Relaxed structures: Si0.53125Ge0.46875/Si0.34375Ge0.65625 on Ge(001)

Each layer is strained to the substrate's lattice, and an alloy is one quasirandom cell.

A superlattice of the two layers (Ge54Si42), relaxed in r2SCAN:
96
Lattice="7.9903 0 0 0 7.9903 0 0 0 32.8238" pbc="T T T"
Ge 0.019 0.024 0.691
Ge 0.024 3.968 0.702
Si 3.971 4.007 0.718
Si 3.976 7.976 0.719
Si 2.025 3.995 2.06
Ge 5.963 3.995 2.078
Si 2.019 7.989 2.058
Ge 5.97 7.988 2.084
Si 2.035 1.999 3.37
Si 5.958 2 3.436
Si 1.981 5.989 3.37
Si 6.01 5.987 3.436
Ge 0.018 2.024 4.724
Si 0.018 5.966 4.721
Si 3.978 1.998 4.751
Ge 3.978 5.993 4.755
Si 3.964 0.03 6.09
Si 0.032 4.025 6.088
Si 3.964 3.966 6.088
Ge 0.032 7.959 6.09
Si 2.028 0.001 7.442
Ge 5.961 0.001 7.446
Si 2.003 3.996 7.42
Ge 5.988 3.996 7.423
Ge 1.978 2.003 8.79
Ge 2.042 5.989 8.792
Ge 6.012 2.003 8.854
Ge 5.949 5.989 8.856
Si 0.02 1.997 10.185
Ge 3.974 2.003 10.236
Ge 0.019 5.994 10.186
Si 3.974 5.989 10.238
Ge 0.037 0.033 11.57
Ge 0.035 3.963 11.565
Si 3.961 4.024 11.572
Si 3.96 7.963 11.568
Si 2.027 0.002 12.946
Ge 5.963 0.002 12.926
Si 2.026 3.994 12.937
Ge 5.964 3.994 12.924
Si 2.042 2.005 14.259
Si 5.953 2 14.284
Si 1.981 5.987 14.25
Si 6.013 5.991 14.275
Ge 0.004 2.007 15.584
Si 3.995 2.004 15.622
Si 0.003 5.985 15.579
Ge 3.995 5.988 15.605
Ge 3.995 0.025 16.992
Ge 4.018 3.972 17.018
Ge 7.97 4.029 16.992
Ge 0.002 7.959 16.952
Ge 1.991 4.015 18.408
Si 6.001 4.016 18.388
Ge 1.983 7.968 18.384
Ge 6.009 7.97 18.386
Si 5.998 5.966 19.73
Ge 1.958 1.985 19.796
Ge 6.034 2.027 19.767
Si 1.996 6.003 19.758
Ge 4.002 6.018 21.094
Ge 7.987 5.989 21.113
Ge 4.002 1.974 21.154
Si 7.985 2 21.189
Si 7.961 0.006 22.487
Si 0.025 3.988 22.493
Ge 3.968 4.012 22.513
Si 4.025 7.974 22.506
Ge 1.992 7.963 23.836
Si 5.998 7.962 23.833
Si 1.965 4.023 23.858
Ge 6.025 4.023 23.857
Ge 1.99 2.025 25.217
Ge 5.998 1.965 25.207
Si 1.987 5.968 25.207
Si 6.002 6.022 25.198
Ge 4 2.002 26.618
Ge 7.983 1.996 26.634
Ge 4 5.988 26.552
Ge 7.984 5.995 26.57
Ge 4.031 4.013 28.015
Ge 7.953 4.016 28.024
Ge 0.003 7.971 28.011
Ge 3.99 7.974 27.994
Ge 2 4.026 29.4
Si 5.988 4.026 29.42
Ge 2.001 7.958 29.415
Ge 5.987 7.959 29.414
Ge 1.982 2 30.793
Ge 6.006 2.024 30.785
Si 2.005 5.988 30.782
Si 5.983 5.968 30.775
Si 0.001 2.002 32.147
Ge 0.001 5.986 32.117
Ge 3.992 2 32.207
Ge 3.992 5.988 32.157
